Relaxed structures from a DFT study of these cases:
- a 2-atom Co cluster on α-cristobalite SiO2(101) with 4.9 Si-CH3 per nm²
- a single Co adatom on α-cristobalite SiO2(101) with 4.9 Si-CH3 per nm²
- a 3-atom Co cluster on α-cristobalite SiO2(101) with 4.9 Si-CH3 per nm²
- a 4-atom Co cluster on α-cristobalite SiO2(101) with 4.9 Si-CH3 per nm²
- a 5-atom Co cluster on α-cristobalite SiO2(101) with 4.9 Si-CH3 per nm²
- a 6-atom Co cluster on α-cristobalite SiO2(101) with 4.9 Si-CH3 per nm²

They can include metastable forms and reference structures, such as a clean host or a free molecule. Learned potentials proposed many of the starting structures, and made any amorphous part.

A slab (C8Co5H32O56Si32, net moment 11 μB), relaxed in PBEsol with the first 40 atoms held:
133
Lattice="12.8567 0 0 -2.0524 12.6918 0 0 0 27.8" pbc="T T F"
H 7.08 2.814 2
H 3.353 5.987 2
H -0.375 9.16 2
H 8.755 12.333 2
H 1.73 0.184 2.474
H 10.859 3.357 2.474
H 7.132 6.53 2.474
H 3.405 9.703 2.474
O 5.86 1.102 3.332
O 2.133 4.275 3.332
O 11.262 7.448 3.332
O 7.535 10.621 3.332
Si 6.589 2.542 3.355
Si 2.862 5.715 3.355
Si -0.866 8.888 3.355
Si 8.264 12.061 3.355
Si 2.254 0.294 3.843
O 9.266 0.518 3.774
Si 11.383 3.467 3.843
O 5.539 3.691 3.774
Si 7.656 6.64 3.843
O 1.812 6.864 3.774
Si 3.929 9.813 3.843
O 10.942 10.037 3.774
O 0 2.816 3.898
O 9.129 5.989 3.898
O 5.402 9.162 3.898
O 1.675 12.335 3.898
Si 5.232 0.017 4.345
O 2.383 1.84 4.29
Si 1.505 3.19 4.345
O 11.512 5.013 4.29
Si 10.634 6.363 4.345
O 7.785 8.186 4.29
Si 6.907 9.536 4.345
O 4.058 11.359 4.29
O 7.806 2.577 4.414
O 4.078 5.75 4.414
O 0.351 8.923 4.414
O 9.48 12.096 4.414
Si 9.106 1.718 4.857
O 10.414 2.675 4.881
Si 5.377 4.891 4.852
O 6.686 5.847 4.883
Si 1.653 8.066 4.853
O 2.961 9.021 4.882
Si 10.782 11.24 4.853
O -0.767 12.195 4.882
O 5.277 0.626 5.853
O 1.532 3.804 5.856
O 10.671 6.96 5.859
O 6.963 10.136 5.861
O 8.903 1.115 6.344
O 5.138 4.291 6.334
O 1.449 7.472 6.345
O 10.575 10.652 6.346
Si 4.76 0.35 7.365
O 0.285 2.091 7.408
Si 1.038 3.52 7.375
Si 10.157 6.688 7.37
O 5.692 8.424 7.396
Si 6.434 9.858 7.37
O 1.956 11.609 7.395
O 9.421 5.257 7.451
Si 9.558 1.259 7.823
O 3.714 1.508 7.801
O 7.294 3.724 7.758
Si 5.831 4.418 7.794
O -0.012 4.67 7.847
O 3.579 6.919 7.846
Si 2.122 7.621 7.813
O 9.114 7.855 7.795
Si -1.616 10.798 7.818
O 5.394 11.021 7.801
O 11.026 0.571 7.854
O -0.158 10.094 7.85
O 9.716 2.807 8.282
O 6.005 5.968 8.251
O 2.274 9.167 8.278
O -1.457 12.341 8.292
O 5.979 0.391 8.438
Si 12.505 0.978 8.413
O 2.264 3.577 8.438
Si 8.745 4.117 8.402
O 11.389 6.77 8.431
Si 5.071 7.298 8.395
Si 1.329 10.495 8.401
O 7.638 9.893 8.473
O 8.6 0.493 8.88
Si 3.572 2.708 8.897
O 4.886 3.669 8.874
Si -0.157 5.916 8.879
O 1.161 6.859 8.875
Si 8.977 9.06 8.877
O 10.268 10.042 8.873
Si 5.236 12.222 8.898
C 12.414 1.558 10.163
C 8.514 4.618 10.157
H 7.695 5.353 10.226
C 5.008 7.843 10.157
C 1.236 11.059 10.156
H 11.635 2.33 10.264
H 4.252 8.633 10.282
H 0.437 11.809 10.259
H 0.51 1.984 10.512
H 5.972 8.24 10.506
H 2.175 11.514 10.503
C 3.389 2.1 10.628
C 8.929 8.411 10.623
C 5.054 11.6 10.624
H 2.568 1.377 10.735
H 9.394 5.065 10.656
C -0.351 5.431 10.667
H 9.954 7.946 10.723
H 4.222 10.889 10.728
H 12.147 0.724 10.83
H 8.222 3.744 10.76
H 11.557 4.828 10.799
H 4.731 6.998 10.808
H 8.139 7.653 10.79
H 0.996 10.213 10.818
H 4.32 1.605 10.946
H 5.978 11.088 10.932
H 0.509 4.845 11.026
H -0.357 6.436 11.194
H 3.205 2.94 11.316
H 8.819 9.248 11.333
H 4.885 12.436 11.32
Co 11.301 5.747 12.434
Co 9.649 7.163 12.478
Co 8.573 5.803 13.742
Co 10.242 4.47 13.942
Co 10.729 6.517 14.45

A slab (C8Co5H32O56Si32, net moment 11 μB), relaxed in rev-vdW-DF2 with the first 40 atoms held:
133
Lattice="12.8567 0 0 -2.0524 12.6918 0 0 0 27.8" pbc="T T F"
H 7.08 2.814 2
H 3.353 5.987 2
H -0.375 9.16 2
H 8.755 12.333 2
H 1.73 0.184 2.474
H 10.859 3.357 2.474
H 7.132 6.53 2.474
H 3.405 9.703 2.474
O 5.86 1.102 3.332
O 2.133 4.275 3.332
O 11.262 7.448 3.332
O 7.535 10.621 3.332
Si 6.589 2.542 3.355
Si 2.862 5.715 3.355
Si -0.866 8.888 3.355
Si 8.264 12.061 3.355
Si 2.254 0.294 3.843
O 9.266 0.518 3.774
Si 11.383 3.467 3.843
O 5.539 3.691 3.774
Si 7.656 6.64 3.843
O 1.812 6.864 3.774
Si 3.929 9.813 3.843
O 10.942 10.037 3.774
O 0 2.816 3.898
O 9.129 5.989 3.898
O 5.402 9.162 3.898
O 1.675 12.335 3.898
Si 5.232 0.017 4.345
O 2.383 1.84 4.29
Si 1.505 3.19 4.345
O 11.512 5.013 4.29
Si 10.634 6.363 4.345
O 7.785 8.186 4.29
Si 6.907 9.536 4.345
O 4.058 11.359 4.29
O 7.806 2.577 4.414
O 4.078 5.75 4.414
O 0.351 8.923 4.414
O 9.48 12.096 4.414
Si 9.103 1.716 4.868
O 10.42 2.667 4.893
Si 5.374 4.886 4.867
O 6.686 5.844 4.894
Si 1.648 8.063 4.86
O 2.962 9.019 4.89
Si 10.779 11.235 4.862
O -0.766 12.194 4.891
O 5.289 0.649 5.846
O 10.699 7.075 5.815
O 1.528 3.804 5.851
O 6.982 10.117 5.858
O 1.419 7.462 6.348
O 8.876 1.153 6.383
O 5.152 4.274 6.365
O 10.55 10.645 6.354
O 9.442 5.297 7.187
Si 4.729 0.398 7.346
Si 10.15 6.759 7.309
Si 1.034 3.59 7.38
Si 6.441 9.939 7.373
O 1.905 11.669 7.393
O 0.305 2.147 7.529
O 5.603 8.558 7.527
O 3.708 1.601 7.735
O 5.491 11.229 7.655
O 7.334 3.806 7.833
Si 5.856 4.466 7.818
O -0.011 4.757 7.786
O 3.544 6.926 7.846
Si 2.085 7.639 7.821
O 9.069 7.872 7.806
O -0.167 10.104 7.838
Si -1.638 10.793 7.829
O 10.99 0.617 7.897
Si 9.545 1.35 7.851
O 5.98 6.029 8.228
O 2.286 9.204 8.227
O 9.746 2.904 8.278
Si 8.838 4.274 8.312
O -1.486 12.35 8.284
O 5.929 0.436 8.447
O 2.319 3.723 8.386
O 11.346 6.792 8.414
Si 5.012 7.339 8.441
Si 1.317 10.515 8.389
Si 12.489 0.991 8.469
O 7.651 9.98 8.458
Si 3.541 2.759 8.872
Si -0.195 5.945 8.899
O 1.105 6.936 8.907
Si 8.943 9.078 8.917
O 10.274 10.023 8.896
Si 5.202 12.274 8.871
O 8.52 0.682 8.983
O 4.96 3.647 8.958
C 8.845 5.109 9.946
H 8.005 5.816 9.985
H 9.772 5.668 10.123
C 1.237 11.038 10.164
C 12.343 1.476 10.251
C 4.897 7.71 10.251
H 4.315 10.515 10.301
H 0.401 11.735 10.317
H 11.463 2.123 10.399
H 2.388 1.323 10.48
C 3.196 2.066 10.546
H 4.003 8.31 10.472
C 5.021 11.346 10.456
H 2.158 11.528 10.51
H 0.364 2.012 10.635
C -0.386 5.288 10.616
H 5.771 8.249 10.639
H 11.678 4.532 10.697
C 8.746 8.525 10.669
Co 6.113 3.083 10.839
H 8.713 4.39 10.78
H 4.814 6.761 10.804
H 7.897 7.849 10.829
H 1.059 10.156 10.798
H 5.992 10.923 10.756
H 12.194 0.577 10.869
Co 8.092 1.713 10.885
H 0.561 4.826 10.935
H 4.089 1.569 10.966
H 9.655 8.011 11.015
H 2.897 2.853 11.254
H -0.614 6.1 11.323
H 8.603 9.413 11.304
H 4.66 11.987 11.274
Co 6.621 1.742 12.494
Co 6.911 4.081 12.608
Co 8.703 2.844 12.65

A slab (C8Co5H32O56Si32, net moment 11 μB), relaxed in PBEsol with the first 40 atoms held:
133
Lattice="12.8567 0 0 -2.0524 12.6918 0 0 0 27.8" pbc="T T F"
H 7.08 2.814 2
H 3.353 5.987 2
H -0.375 9.16 2
H 8.755 12.333 2
H 1.73 0.184 2.474
H 10.859 3.357 2.474
H 7.132 6.53 2.474
H 3.405 9.703 2.474
O 5.86 1.102 3.332
O 2.133 4.275 3.332
O 11.262 7.448 3.332
O 7.535 10.621 3.332
Si 6.589 2.542 3.355
Si 2.862 5.715 3.355
Si -0.866 8.888 3.355
Si 8.264 12.061 3.355
Si 2.254 0.294 3.843
O 9.266 0.518 3.774
Si 11.383 3.467 3.843
O 5.539 3.691 3.774
Si 7.656 6.64 3.843
O 1.812 6.864 3.774
Si 3.929 9.813 3.843
O 10.942 10.037 3.774
O 0 2.816 3.898
O 9.129 5.989 3.898
O 5.402 9.162 3.898
O 1.675 12.335 3.898
Si 5.232 0.017 4.345
O 2.383 1.84 4.29
Si 1.505 3.19 4.345
O 11.512 5.013 4.29
Si 10.634 6.363 4.345
O 7.785 8.186 4.29
Si 6.907 9.536 4.345
O 4.058 11.359 4.29
O 7.806 2.577 4.414
O 4.078 5.75 4.414
O 0.351 8.923 4.414
O 9.48 12.096 4.414
Si 9.106 1.719 4.856
O 10.414 2.676 4.881
Si 5.379 4.892 4.851
O 6.687 5.848 4.883
Si 1.649 8.063 4.862
O 2.961 9.015 4.884
Si 10.781 11.239 4.854
O -0.768 12.194 4.881
O 10.659 6.979 5.849
O 6.962 10.17 5.845
O 5.268 0.635 5.851
O 1.562 3.795 5.851
O 8.894 1.133 6.348
O 5.156 4.298 6.339
O 10.57 10.642 6.343
O 1.444 7.477 6.371
O 5.677 8.449 7.323
Si 6.424 9.89 7.347
Si 4.741 0.37 7.363
O 0.253 2.137 7.434
Si 1.04 3.545 7.363
Si 10.153 6.728 7.365
O 1.923 11.635 7.383
O 9.438 5.283 7.458
O 0.018 4.752 7.737
Si 9.544 1.272 7.829
O 3.712 1.543 7.802
O 7.299 3.765 7.815
Si 5.829 4.442 7.806
Si 2.107 7.656 7.841
O 9.11 7.885 7.8
Si -1.639 10.807 7.822
O 5.369 11.033 7.793
O 11.012 0.587 7.854
O 3.565 6.956 7.893
O -0.179 10.105 7.872
O 5.999 6.003 8.242
O 9.706 2.82 8.298
Si 5.083 7.341 8.346
O 2.245 9.2 8.29
O -1.465 12.362 8.254
O 5.96 0.402 8.436
Si 12.493 0.989 8.412
O 2.251 3.605 8.441
Si 8.767 4.151 8.419
O 11.409 6.823 8.399
Si 1.301 10.538 8.414
O 7.616 9.91 8.451
O 8.579 0.506 8.877
Si 3.561 2.739 8.907
O 4.876 3.703 8.88
Si -0.198 5.896 8.863
O 1.154 6.87 8.948
Si 8.949 9.079 8.904
O 10.235 10.075 8.881
Si 5.215 12.23 8.899
C 5.103 7.959 10.098
C 12.406 1.51 10.18
C 8.613 4.689 10.178
H 4.237 8.69 10.154
C 1.237 11.121 10.159
H 11.601 2.249 10.314
H 7.794 5.419 10.271
H 0.359 11.766 10.315
H 6.045 8.461 10.367
H 2.136 11.684 10.447
H 0.488 1.959 10.536
C 3.375 2.15 10.641
H 11.555 4.518 10.566
C -0.453 5.222 10.556
H 9.528 5.157 10.569
C 8.8 8.456 10.632
C 5.037 11.622 10.629
H 4.971 6.988 10.714
H 8.041 7.668 10.745
H 12.176 0.641 10.817
H 2.563 1.419 10.759
H 8.367 3.826 10.817
H 1.162 10.244 10.833
H 4.199 10.922 10.771
H 0.441 4.677 10.91
H 5.961 11.112 10.941
H 4.31 1.68 10.982
Co 1.747 6.953 11.019
H 9.768 8.04 10.952
H 3.172 3.014 11.298
H -0.659 6.022 11.291
H 8.55 9.278 11.321
H 4.884 12.473 11.312
Co 3.891 7.846 11.796
Co 2.822 6.018 12.636
Co 1.845 8.36 12.636
Co 3.56 7.697 13.916

A slab (C8Co5H32O56Si32, net moment 11 μB), relaxed in rev-vdW-DF2 with the first 40 atoms held:
133
Lattice="12.8567 0 0 -2.0524 12.6918 0 0 0 27.8" pbc="T T F"
H 7.08 2.814 2
H 3.353 5.987 2
H -0.375 9.16 2
H 8.755 12.333 2
H 1.73 0.184 2.474
H 10.859 3.357 2.474
H 7.132 6.53 2.474
H 3.405 9.703 2.474
O 5.86 1.102 3.332
O 2.133 4.275 3.332
O 11.262 7.448 3.332
O 7.535 10.621 3.332
Si 6.589 2.542 3.355
Si 2.862 5.715 3.355
Si -0.866 8.888 3.355
Si 8.264 12.061 3.355
Si 2.254 0.294 3.843
O 9.266 0.518 3.774
Si 11.383 3.467 3.843
O 5.539 3.691 3.774
Si 7.656 6.64 3.843
O 1.812 6.864 3.774
Si 3.929 9.813 3.843
O 10.942 10.037 3.774
O 0 2.816 3.898
O 9.129 5.989 3.898
O 5.402 9.162 3.898
O 1.675 12.335 3.898
Si 5.232 0.017 4.345
O 2.383 1.84 4.29
Si 1.505 3.19 4.345
O 11.512 5.013 4.29
Si 10.634 6.363 4.345
O 7.785 8.186 4.29
Si 6.907 9.536 4.345
O 4.058 11.359 4.29
O 7.806 2.577 4.414
O 4.078 5.75 4.414
O 0.351 8.923 4.414
O 9.48 12.096 4.414
Si 9.104 1.716 4.861
O 10.416 2.675 4.891
Si 5.376 4.889 4.857
O 6.688 5.847 4.892
Si 1.648 8.06 4.869
O 2.962 9.015 4.894
Si 10.778 11.235 4.859
O -0.767 12.193 4.891
O 10.662 6.989 5.848
O 6.966 10.189 5.842
O 5.267 0.643 5.852
O 1.572 3.803 5.852
O 8.88 1.113 6.349
O 5.141 4.282 6.34
O 10.555 10.617 6.34
O 1.436 7.462 6.376
O 5.676 8.442 7.283
Si 6.414 9.894 7.339
Si 4.73 0.374 7.363
O 0.249 2.131 7.42
Si 1.029 3.549 7.358
O 9.431 5.278 7.447
Si 10.141 6.732 7.362
O 1.927 11.625 7.384
O -0.009 4.753 7.714
O 11.016 0.556 7.834
Si 9.548 1.251 7.824
O 3.687 1.542 7.799
O 7.298 3.733 7.799
Si 5.829 4.425 7.805
Si 2.108 7.629 7.847
O 9.086 7.885 7.793
Si -1.636 10.783 7.814
O 5.342 11.026 7.793
O 3.572 6.929 7.891
O -0.176 10.069 7.851
O 6.019 5.991 8.227
O -1.444 12.346 8.225
O 9.722 2.807 8.281
Si 5.098 7.332 8.321
O 2.256 9.178 8.3
O 5.949 0.414 8.445
Si 12.501 0.966 8.392
Si 8.768 4.132 8.404
O 11.392 6.831 8.408
Si 1.301 10.515 8.406
O 2.228 3.611 8.457
O 7.598 9.914 8.459
O 8.581 0.494 8.884
Si 3.545 2.739 8.913
O 4.868 3.7 8.886
Si -0.217 5.886 8.861
Si 8.936 9.078 8.907
O 10.233 10.068 8.886
Si 5.202 12.23 8.902
O 1.151 6.843 8.956
C 5.132 7.991 10.064
H 4.276 8.709 10.124
C 12.399 1.462 10.174
C 8.59 4.659 10.172
C 1.191 11.103 10.154
H 11.573 2.171 10.325
H 7.747 5.36 10.269
H 6.068 8.506 10.311
H 0.349 11.802 10.262
H 0.465 1.929 10.544
H 11.519 4.441 10.485
C -0.501 5.155 10.532
H 2.103 11.613 10.492
C 3.376 2.127 10.647
H 9.484 5.149 10.577
C 8.798 8.436 10.636
C 5.024 11.618 10.637
H 5.016 7.049 10.705
H 8.052 7.639 10.744
H 12.195 0.572 10.789
H 2.575 1.385 10.764
H 8.367 3.782 10.799
H 1.022 10.241 10.821
H 4.191 10.915 10.772
H 0.387 4.608 10.887
H 9.773 8.03 10.947
H 4.32 1.663 10.97
H 5.95 11.114 10.954
Co 1.803 6.887 11.054
H 3.17 2.976 11.32
H -0.744 5.921 11.286
H 8.541 9.247 11.334
H 4.86 12.467 11.319
Co 3.93 7.848 11.884
Co 2.962 5.896 12.607
Co 1.86 8.231 12.747
Co 3.616 7.539 14.014

A slab (C8Co6H32O56Si32, net moment 14 μB), relaxed in r2SCAN+rVV10 with the first 40 atoms held:
134
Lattice="12.8567 0 0 -2.0524 12.6918 0 0 0 27.8" pbc="T T F"
H 7.08 2.814 2
H 3.353 5.987 2
H -0.375 9.16 2
H 8.755 12.333 2
H 1.73 0.184 2.474
H 10.859 3.357 2.474
H 7.132 6.53 2.474
H 3.405 9.703 2.474
O 5.86 1.102 3.332
O 2.133 4.275 3.332
O 11.262 7.448 3.332
O 7.535 10.621 3.332
Si 6.589 2.542 3.355
Si 2.862 5.715 3.355
Si -0.866 8.888 3.355
Si 8.264 12.061 3.355
Si 2.254 0.294 3.843
O 9.266 0.518 3.774
Si 11.383 3.467 3.843
O 5.539 3.691 3.774
Si 7.656 6.64 3.843
O 1.812 6.864 3.774
Si 3.929 9.813 3.843
O 10.942 10.037 3.774
O 0 2.816 3.898
O 9.129 5.989 3.898
O 5.402 9.162 3.898
O 1.675 12.335 3.898
Si 5.232 0.017 4.345
O 2.383 1.84 4.29
Si 1.505 3.19 4.345
O 11.512 5.013 4.29
Si 10.634 6.363 4.345
O 7.785 8.186 4.29
Si 6.907 9.536 4.345
O 4.058 11.359 4.29
O 7.806 2.577 4.414
O 4.078 5.75 4.414
O 0.351 8.923 4.414
O 9.48 12.096 4.414
Si 9.102 1.72 4.842
Si 5.375 4.892 4.837
Si 10.776 11.24 4.837
O 10.408 2.673 4.865
O 6.68 5.845 4.866
Si 1.647 8.063 4.854
O 2.954 9.015 4.866
O -0.775 12.191 4.865
O 5.268 0.657 5.834
O 1.578 3.786 5.841
O 10.664 6.987 5.835
O 6.962 10.166 5.837
O 8.89 1.133 6.327
O 5.153 4.284 6.312
O 10.55 10.636 6.311
O 1.46 7.489 6.361
Si 4.738 0.397 7.337
Si 1.041 3.585 7.344
Si 10.142 6.753 7.342
O 5.649 8.481 7.319
Si 6.417 9.905 7.332
O 1.928 11.662 7.336
O 9.414 5.318 7.425
O 0.222 2.202 7.453
O 0.063 4.832 7.658
O 11.007 0.612 7.817
Si 9.542 1.291 7.795
O 3.71 1.559 7.789
O 7.297 3.779 7.776
Si 5.829 4.448 7.766
Si 2.096 7.68 7.836
O 9.12 7.926 7.759
O -0.19 10.137 7.797
Si -1.65 10.83 7.77
O 5.385 11.07 7.755
O 3.551 6.991 7.919
O -1.468 12.393 8.146
O 9.703 2.844 8.227
O 5.985 6.011 8.159
O 2.222 9.232 8.249
Si 5.085 7.346 8.326
Si 1.284 10.562 8.335
O 5.955 0.414 8.403
Si 12.487 1.001 8.368
O 2.252 3.626 8.415
Si 8.764 4.166 8.364
O 11.388 6.828 8.377
O 7.608 9.915 8.429
O 8.569 0.543 8.841
O 4.874 3.719 8.838
Si -0.2 5.927 8.815
O 10.226 10.12 8.834
Si 3.559 2.766 8.875
O 1.111 6.936 8.929
Si 8.955 9.11 8.866
Si 5.217 12.26 8.855
H 0.581 12.153 10.042
C 8.611 4.691 10.125
C 5.164 7.934 10.077
C 1.135 11.213 10.052
C 12.4 1.427 10.16
H 7.785 5.398 10.226
H 4.406 8.728 10.183
H 11.613 4.331 10.285
H 11.53 2.054 10.362
C -0.485 5.104 10.432
H 6.131 8.351 10.354
H 0.426 1.959 10.516
H 9.51 5.169 10.514
H 2.097 11.386 10.539
C 3.386 2.192 10.612
C 8.857 8.462 10.585
H 0.546 10.496 10.648
C 5.038 11.624 10.571
H 12.293 0.513 10.749
H 4.934 7.074 10.736
H 8.164 7.629 10.693
H 4.217 10.912 10.683
H 2.523 1.547 10.772
H 8.385 3.828 10.756
H 0.422 4.619 10.801
H 4.28 1.644 10.917
H 9.849 8.115 10.886
H 5.957 11.122 10.879
Co 1.473 7.37 11.079
H -0.835 5.788 11.209
H 3.285 3.06 11.27
H 8.561 9.248 11.284
H 4.862 12.446 11.268
Co 3.544 8.039 11.969
Co 1.634 9.332 12.235
Co 2.5 6.33 12.966
Co 0.623 7.607 13.233
Co 2.669 8.309 14.068

A slab (C8Co6H32O56Si32, net moment 14 μB), relaxed in r2SCAN+rVV10 with the first 40 atoms held:
134
Lattice="12.8567 0 0 -2.0524 12.6918 0 0 0 27.8" pbc="T T F"
H 7.08 2.814 2
H 3.353 5.987 2
H -0.375 9.16 2
H 8.755 12.333 2
H 1.73 0.184 2.474
H 10.859 3.357 2.474
H 7.132 6.53 2.474
H 3.405 9.703 2.474
O 5.86 1.102 3.332
O 2.133 4.275 3.332
O 11.262 7.448 3.332
O 7.535 10.621 3.332
Si 6.589 2.542 3.355
Si 2.862 5.715 3.355
Si -0.866 8.888 3.355
Si 8.264 12.061 3.355
Si 2.254 0.294 3.843
O 9.266 0.518 3.774
Si 11.383 3.467 3.843
O 5.539 3.691 3.774
Si 7.656 6.64 3.843
O 1.812 6.864 3.774
Si 3.929 9.813 3.843
O 10.942 10.037 3.774
O 0 2.816 3.898
O 9.129 5.989 3.898
O 5.402 9.162 3.898
O 1.675 12.335 3.898
Si 5.232 0.017 4.345
O 2.383 1.84 4.29
Si 1.505 3.19 4.345
O 11.512 5.013 4.29
Si 10.634 6.363 4.345
O 7.785 8.186 4.29
Si 6.907 9.536 4.345
O 4.058 11.359 4.29
O 7.806 2.577 4.414
O 4.078 5.75 4.414
O 0.351 8.923 4.414
O 9.48 12.096 4.414
Si 9.102 1.72 4.842
Si 5.375 4.892 4.838
Si 10.776 11.24 4.837
O 10.408 2.673 4.864
O 6.68 5.845 4.866
Si 1.647 8.063 4.853
O 2.954 9.015 4.866
O -0.775 12.191 4.865
O 5.268 0.657 5.834
O 1.577 3.787 5.841
O 10.665 6.987 5.836
O 6.961 10.165 5.837
O 8.891 1.132 6.326
O 5.154 4.285 6.312
O 10.549 10.637 6.311
O 1.458 7.485 6.357
Si 4.739 0.396 7.337
Si 1.04 3.581 7.344
Si 10.142 6.75 7.341
O 5.65 8.48 7.325
Si 6.418 9.903 7.334
O 1.928 11.662 7.338
O 9.411 5.317 7.421
O 0.225 2.197 7.45
O 0.059 4.825 7.663
O 11.006 0.611 7.819
Si 9.542 1.29 7.795
O 3.711 1.557 7.791
O 7.295 3.778 7.782
Si 5.828 4.448 7.768
Si 2.096 7.676 7.831
O 9.121 7.922 7.761
O -0.191 10.135 7.795
Si -1.651 10.827 7.77
O 5.387 11.068 7.758
O 3.55 6.986 7.913
O 9.704 2.843 8.227
O 5.984 6.01 8.165
O 2.224 9.23 8.24
O -1.469 12.388 8.153
Si 5.082 7.345 8.327
Si 1.284 10.556 8.329
O 5.954 0.412 8.405
Si 12.487 0.999 8.368
O 2.249 3.622 8.417
Si 8.765 4.165 8.363
O 11.384 6.82 8.381
O 7.61 9.914 8.43
O 8.569 0.544 8.842
O 4.872 3.72 8.839
Si -0.198 5.926 8.816
O 10.229 10.116 8.835
Si 3.559 2.765 8.875
O 1.111 6.936 8.924
Si 8.956 9.107 8.866
Si 5.219 12.26 8.856
C 8.621 4.694 10.124
C 5.143 7.929 10.08
C 1.135 11.197 10.052
H 0.628 12.163 10.052
C 12.401 1.433 10.158
H 7.784 5.387 10.231
H 4.394 8.732 10.177
H 11.623 4.342 10.309
H 11.534 2.067 10.355
C -0.469 5.113 10.441
H 6.111 8.333 10.375
H 0.429 1.961 10.513
H 9.516 5.19 10.501
C 3.385 2.191 10.612
C 8.854 8.46 10.585
H 0.495 10.501 10.624
H 2.098 11.317 10.555
C 5.041 11.626 10.573
H 4.887 7.075 10.734
H 8.159 7.628 10.691
H 4.224 10.909 10.686
H 12.287 0.523 10.751
H 2.527 1.538 10.77
H 8.418 3.83 10.761
H 0.439 4.625 10.802
H 4.282 1.652 10.922
H 9.845 8.109 10.886
H 5.963 11.129 10.883
Co 1.426 7.375 11.1
H -0.808 5.801 11.219
H 3.273 3.058 11.269
H 8.561 9.246 11.284
H 4.86 12.448 11.268
Co 3.481 8.088 11.977
Co 1.585 9.41 12.135
Co 2.42 6.42 13.041
Co 0.557 7.75 13.224
Co 2.597 8.448 14.046

A slab (C8Co6H32O56Si32, net moment 14 μB), relaxed in r2SCAN+rVV10 with the first 40 atoms held:
134
Lattice="12.8567 0 0 -2.0524 12.6918 0 0 0 27.8" pbc="T T F"
H 7.08 2.814 2
H 3.353 5.987 2
H -0.375 9.16 2
H 8.755 12.333 2
H 1.73 0.184 2.474
H 10.859 3.357 2.474
H 7.132 6.53 2.474
H 3.405 9.703 2.474
O 5.86 1.102 3.332
O 2.133 4.275 3.332
O 11.262 7.448 3.332
O 7.535 10.621 3.332
Si 6.589 2.542 3.355
Si 2.862 5.715 3.355
Si -0.866 8.888 3.355
Si 8.264 12.061 3.355
Si 2.254 0.294 3.843
O 9.266 0.518 3.774
Si 11.383 3.467 3.843
O 5.539 3.691 3.774
Si 7.656 6.64 3.843
O 1.812 6.864 3.774
Si 3.929 9.813 3.843
O 10.942 10.037 3.774
O 0 2.816 3.898
O 9.129 5.989 3.898
O 5.402 9.162 3.898
O 1.675 12.335 3.898
Si 5.232 0.017 4.345
O 2.383 1.84 4.29
Si 1.505 3.19 4.345
O 11.512 5.013 4.29
Si 10.634 6.363 4.345
O 7.785 8.186 4.29
Si 6.907 9.536 4.345
O 4.058 11.359 4.29
O 7.806 2.577 4.414
O 4.078 5.75 4.414
O 0.351 8.923 4.414
O 9.48 12.096 4.414
Si 9.102 1.72 4.838
Si 5.375 4.893 4.843
Si 1.648 8.065 4.839
O 10.408 2.671 4.866
O 6.681 5.846 4.865
O 2.953 9.018 4.865
Si 10.776 11.236 4.854
O -0.774 12.188 4.866
O 5.289 0.664 5.83
O 1.536 3.819 5.838
O 10.709 6.965 5.839
O 6.936 10.158 5.837
O 8.879 1.111 6.31
O 5.162 4.304 6.325
O 1.425 7.465 6.316
O 10.581 10.658 6.36
Si 4.743 0.363 7.317
O 0.253 2.122 7.345
Si 1.01 3.549 7.34
Si 10.168 6.728 7.336
Si 6.418 9.899 7.34
O 1.947 11.618 7.255
O 9.371 5.331 7.41
O 5.702 8.456 7.406
O 9.166 7.951 7.672
O 10.991 0.597 7.807
Si 9.53 1.285 7.775
O 3.692 1.497 7.779
O 7.279 3.775 7.814
Si 5.811 4.443 7.797
O -0.017 4.71 7.796
O 3.562 6.947 7.788
Si 2.093 7.614 7.776
Si -1.632 10.834 7.833
O 5.383 11.053 7.775
O -0.171 10.155 7.896
O 9.701 2.843 8.173
O 2.25 9.173 8.191
Si 12.464 1.024 8.349
O 5.956 5.99 8.254
Si 1.362 10.522 8.294
O -1.513 12.381 8.269
O 5.933 0.368 8.415
O 2.232 3.564 8.4
Si 8.764 4.159 8.355
O 11.37 6.769 8.417
Si 5.035 7.327 8.363
O 7.664 9.973 8.376
O 8.55 0.559 8.829
O 4.848 3.667 8.831
O 1.136 6.878 8.839
Si 8.932 9.069 8.813
Si 3.538 2.709 8.857
Si -0.173 5.918 8.877
O 10.254 10.06 8.917
Si 5.22 12.251 8.865
C 1.424 11.209 10.007
H 0.655 11.996 10.039
C 12.319 1.662 10.069
H 11.588 2.473 10.093
C 8.687 4.64 10.132
C 4.891 7.891 10.114
H 4.023 8.546 10.215
H 7.845 5.311 10.308
H 2.383 11.653 10.27
H 7.8 7.624 10.394
H 0.4 2.031 10.484
H 9.591 5.144 10.474
C 8.664 8.29 10.454
H 5.763 8.444 10.463
C 3.357 2.108 10.587
C -0.343 5.339 10.613
C 5.1 11.625 10.591
H 11.947 0.86 10.722
H 2.504 1.442 10.729
H 1.19 10.386 10.715
H 4.369 10.826 10.711
H 8.539 3.752 10.752
H 11.701 4.627 10.752
H 4.74 7.039 10.78
H 9.525 7.693 10.76
H 4.257 1.572 10.896
H 0.582 4.86 10.939
H 6.075 11.235 10.896
Co 10.642 10.286 11.12
H 8.466 9.022 11.246
H 3.231 2.955 11.267
H -0.524 6.197 11.267
H 4.843 12.432 11.28
Co -0.09 11.351 11.925
Co 10.72 12.104 12.474
Co -0.767 9.372 12.738
Co 10.098 10.164 13.408
Co -0.775 11.183 14.136
